Relaxed crystal structures

Cr3PtN (Pm-3m), relaxed in PBEsol:
{"group": "Pm-3m", "cell": {"a": 3.815}, "sites": [["Cr", "3c", 0, 0.5, 0.5], ["Pt", "1a", 0, 0, 0], ["N", "1b", 0.5, 0.5, 0.5]]}

Cr3RhN (Pm-3m), relaxed in LDA:
{"group": "Pm-3m", "cell": {"a": 3.736}, "sites": [["Cr", "3c", 0, 0.5, 0.5], ["Rh", "1a", 0, 0, 0], ["N", "1b", 0.5, 0.5, 0.5]]}
